Relaxed structures: I4/mmm In(110) on Pnma FeB(110)

7 cells of In(110) on 3 of FeB(110), with [3-3-1] along [1-11]; the film is strained by +2.6% and −4.5% in the plane and +2.4% along its normal. The learned potential PET-MAD placed the film on the substrate, for up to three pairs of terminations. DFT then relaxed up to 6 Å on each side of the interface, with the rest of the substrate held and the rest of the film rigid, and the same atoms of each slab alone.

The interface (B54Fe54In35), relaxed in r2SCAN+rVV10:
143
Lattice="4.0674 6.2049 0 -8.1348 6.2049 0 0 0 35.84" pbc="T T F"
Fe 0.484 1.247 6.778
Fe -3.584 7.452 6.778
Fe 0.484 7.452 6.778
B -5.635 6.759 7.147
B -1.568 6.759 7.147
B 2.499 6.759 7.147
B -3.602 3.312 7.331
B 0.466 3.312 7.331
B -3.602 9.517 7.331
Fe -1.55 2.619 7.7
Fe -5.617 8.824 7.7
Fe -1.55 8.824 7.7
Fe -6.585 5.035 8.065
Fe -2.518 5.035 8.065
Fe 1.55 5.035 8.065
B -4.533 4.342 8.434
B -0.466 4.342 8.434
B -4.533 10.547 8.434
B -6.567 7.099 8.618
B -2.5 7.099 8.618
B 1.568 7.099 8.618
Fe -4.551 6.407 8.986
Fe -0.484 6.407 8.986
Fe 3.583 6.407 8.986
Fe 0.484 2.617 9.352
Fe -3.583 8.822 9.352
Fe 0.484 8.822 9.352
B -1.568 1.925 9.721
B -5.635 8.129 9.721
B -1.568 8.129 9.721
B -3.602 4.682 9.905
B 0.466 4.682 9.905
B -3.602 10.887 9.905
Fe -1.55 3.989 10.273
Fe 2.518 3.989 10.273
Fe -1.55 10.194 10.273
Fe -6.585 6.405 10.639
Fe -2.518 6.405 10.639
Fe 1.55 6.405 10.639
B -4.533 5.712 11.008
B -0.466 5.712 11.008
B 3.602 5.712 11.008
B -2.5 2.265 11.191
B -6.567 8.47 11.191
B -2.5 8.47 11.191
Fe -0.484 1.572 11.56
Fe -4.551 7.777 11.56
Fe -0.484 7.777 11.56
Fe -3.583 3.987 11.926
Fe 0.484 3.987 11.926
Fe -3.584 10.192 11.926
B -1.568 3.295 12.295
B -5.635 9.5 12.295
B -1.568 9.5 12.295
B -7.669 6.052 12.478
B -3.602 6.052 12.478
B 0.466 6.052 12.478
Fe -5.617 5.359 12.847
Fe -1.55 5.359 12.847
Fe 2.518 5.359 12.847
Fe -6.606 7.785 13.203
Fe -2.536 7.783 13.202
Fe 1.531 7.78 13.205
B -0.477 0.882 13.579
B -4.541 7.087 13.576
B -0.477 7.087 13.577
B -2.508 3.643 13.759
B 1.57 3.65 13.761
B -2.505 9.848 13.767
Fe -0.492 2.947 14.138
Fe -4.558 9.15 14.143
Fe -0.498 9.15 14.148
Fe -3.575 5.364 14.501
Fe 0.496 5.367 14.493
Fe -3.579 11.571 14.493
B -5.641 4.67 14.879
B -1.581 4.667 14.871
B 2.491 4.672 14.891
B 0.464 1.228 15.053
B -3.598 7.424 15.051
B 0.459 7.427 15.053
Fe -5.621 6.751 15.375
Fe -1.562 6.752 15.376
Fe 2.511 6.753 15.393
Fe -2.53 2.936 15.779
Fe 1.529 2.956 15.775
Fe -2.529 9.143 15.805
B -0.467 2.264 16.185
B -4.532 8.463 16.169
B -0.464 8.454 16.191
B -6.557 5.023 16.38
B -2.48 4.994 16.395
B 1.584 5 16.425
Fe -4.542 4.312 16.649
Fe -0.459 4.323 16.594
Fe -4.529 10.53 16.658
Fe -7.648 6.699 17.013
Fe -3.542 6.676 17.037
Fe 0.498 6.682 17.021
B -1.491 6.01 17.413
B -5.583 6.08 17.39
B 2.541 6.034 17.459
B 0.512 2.578 17.645
B 0.492 8.74 17.63
B -3.632 8.738 17.663
Fe -5.652 8.048 17.793
Fe -1.541 1.856 17.892
Fe -1.59 8.021 17.899
In -2.406 10.523 18.916
In -3.293 4.486 19.068
In 2.644 4.167 19.243
In -0.386 4.304 19.309
In 0.621 7.294 19.71
In 0.649 1.124 19.756
In -3.957 7.356 19.752
In -1.723 8.563 21.246
In -3.816 10.867 21.805
In -1.485 1.28 21.992
In 1.242 3.362 21.99
In -3.379 4.028 22.06
In -0.701 5.783 22.108
In -5.288 6.662 22.264
In 0.554 0.905 24.469
In -1.19 3.564 24.469
In 1.716 5.337 24.469
In -2.933 6.224 24.469
In -0.027 7.996 24.469
In -4.676 8.883 24.469
In -1.771 10.656 24.469
In 1.135 3.115 26.828
In -3.514 4.001 26.828
In -0.608 5.774 26.828
In -5.257 6.66 26.828
In 2.297 7.547 26.828
In -2.352 8.433 26.828
In -4.095 11.092 26.828
In 0.554 0.903 29.208
In -1.19 3.562 29.208
In 1.716 5.335 29.208
In -2.933 6.222 29.208
In -0.027 7.994 29.208
In -4.676 8.881 29.208
In -1.771 10.654 29.208

The strained slab of I4/mmm In(110) alone (In35), relaxed in r2SCAN+rVV10:
35
Lattice="4.0674 6.2049 0 -8.1348 6.2049 0 0 0 23.04" pbc="T T F"
In 0.554 0.923 6.781
In -1.189 3.582 6.781
In -5.838 4.469 6.781
In 1.716 5.355 6.781
In -2.932 6.242 6.781
In -0.027 8.015 6.781
In -4.675 8.901 6.781
In -1.77 1.364 9.161
In 1.135 3.137 9.161
In -3.513 4.023 9.161
In -0.608 5.796 9.161
In -5.256 6.682 9.161
In -2.351 8.455 9.161
In -4.094 11.114 9.161
In 0.556 0.922 11.52
In -1.188 3.582 11.52
In -5.836 4.468 11.52
In 1.718 5.354 11.52
In -2.931 6.241 11.52
In -0.025 8.014 11.52
In -4.674 8.9 11.52
In -1.769 1.359 13.879
In 1.137 3.132 13.879
In -3.512 4.018 13.879
In -0.606 5.791 13.879
In -5.255 6.678 13.879
In -2.35 8.45 13.879
In -4.093 11.11 13.879
In 0.556 0.92 16.259
In -1.188 3.58 16.259
In -5.836 4.466 16.259
In 1.718 5.352 16.259
In -2.931 6.239 16.259
In -0.025 8.012 16.259
In -4.674 8.898 16.259

The interface (B54Fe54In35), relaxed in r2SCAN+rVV10:
143
Lattice="4.0674 6.2049 0 -8.1348 6.2049 0 0 0 35.84" pbc="T T F"
B -3.602 3.312 6.63
B 0.466 3.312 6.63
B -3.602 9.517 6.63
Fe -1.55 2.619 6.999
Fe -5.617 8.824 6.999
Fe -1.55 8.824 6.999
Fe -6.585 5.035 7.364
Fe -2.518 5.035 7.364
Fe 1.55 5.035 7.364
B -4.533 4.342 7.733
B -0.466 4.342 7.733
B -4.533 10.547 7.733
B -6.567 7.099 7.917
B -2.5 7.099 7.917
B 1.568 7.099 7.917
Fe -4.551 6.407 8.286
Fe -0.484 6.407 8.286
Fe 3.583 6.407 8.286
Fe 0.484 2.617 8.651
Fe -3.583 8.822 8.651
Fe 0.484 8.822 8.651
B -1.568 1.925 9.02
B -5.635 8.129 9.02
B -1.568 8.129 9.02
B -3.602 4.682 9.204
B 0.466 4.682 9.204
B -3.602 10.887 9.204
Fe -1.55 3.989 9.573
Fe 2.518 3.989 9.573
Fe -1.55 10.194 9.573
Fe -6.585 6.405 9.938
Fe -2.518 6.405 9.938
Fe 1.55 6.405 9.938
B -4.533 5.712 10.307
B -0.466 5.712 10.307
B 3.602 5.712 10.307
B -2.5 2.265 10.491
B -6.567 8.47 10.491
B -2.5 8.47 10.491
Fe -0.484 1.572 10.86
Fe -4.551 7.777 10.86
Fe -0.484 7.777 10.86
Fe -3.583 3.987 11.225
Fe 0.484 3.987 11.225
Fe -3.584 10.192 11.225
B -1.568 3.295 11.594
B -5.635 9.5 11.594
B -1.568 9.5 11.594
B -7.669 6.052 11.778
B -3.602 6.052 11.778
B 0.466 6.052 11.778
Fe -5.617 5.359 12.146
Fe -1.55 5.359 12.146
Fe 2.518 5.359 12.146
Fe -6.585 7.775 12.512
Fe -2.518 7.775 12.512
Fe 1.55 7.775 12.512
B -0.466 0.877 12.881
B -4.533 7.082 12.881
B -0.466 7.082 12.881
B -2.505 3.637 13.069
B 1.56 3.64 13.066
B -2.504 9.84 13.065
Fe -0.492 2.942 13.439
Fe -4.559 9.149 13.437
Fe -0.49 9.146 13.441
Fe -3.582 5.365 13.793
Fe 0.483 5.365 13.801
Fe -3.586 11.564 13.789
B -5.651 4.668 14.167
B -1.585 4.668 14.178
B 2.48 4.671 14.173
B 0.482 1.219 14.348
B -3.584 7.423 14.351
B 0.475 7.427 14.352
Fe -5.612 6.737 14.695
Fe -1.544 6.734 14.711
Fe 2.525 6.735 14.705
Fe -2.525 2.937 15.102
Fe 1.542 2.941 15.087
Fe -2.519 9.139 15.093
B -0.435 2.251 15.461
B -4.505 8.455 15.457
B -0.435 8.458 15.478
B -2.508 5.006 15.69
B 1.56 5.009 15.692
B -2.511 11.208 15.665
Fe -4.535 4.333 15.965
Fe -0.477 4.33 15.979
Fe -4.546 10.53 15.957
Fe -7.633 6.726 16.322
Fe -3.579 6.718 16.331
Fe 0.511 6.733 16.33
B -5.651 6.055 16.71
B -1.6 6.061 16.747
B 2.491 6.058 16.759
B 0.511 2.529 17.052
Fe -5.593 8.104 17.144
B -3.566 8.726 17.06
B 0.494 8.736 17.099
Fe -1.53 1.902 17.152
Fe -1.537 8.092 17.187
Fe 1.558 4.257 17.633
Fe -2.514 10.454 17.585
Fe -2.509 4.258 17.672
B -4.614 3.623 17.927
B -0.5 3.598 17.947
B -4.588 9.793 17.934
In -0.4 6.043 18.838
In -4.303 12.042 18.855
In -4.954 6.048 18.973
In -1.581 2.275 19.795
In -6.086 8.767 19.775
In -2.152 8.978 19.782
In -2.783 4.903 20.406
In 1.582 5.569 20.914
In 0.49 0.786 21.727
In -5.394 4.9 22.138
In 0.47 8.347 22.112
In -4.49 9.73 22.135
In -2.563 7.204 22.167
In -0.553 3.949 22.328
In -1.265 1.851 24.538
In 1.64 3.624 24.538
In -3.008 4.51 24.538
In -0.103 6.283 24.538
In -4.752 7.17 24.538
In -1.846 8.943 24.538
In -3.59 11.602 24.538
In -0.684 4.061 26.897
In -5.333 4.947 26.897
In 2.221 5.834 26.897
In -2.427 6.72 26.897
In -7.076 7.606 26.897
In 0.478 8.493 26.897
In -4.171 9.379 26.897
In -1.265 1.849 29.276
In 1.64 3.622 29.276
In -3.009 4.508 29.276
In -0.103 6.281 29.276
In -4.752 7.168 29.276
In -1.846 8.941 29.276
In -3.59 11.6 29.276
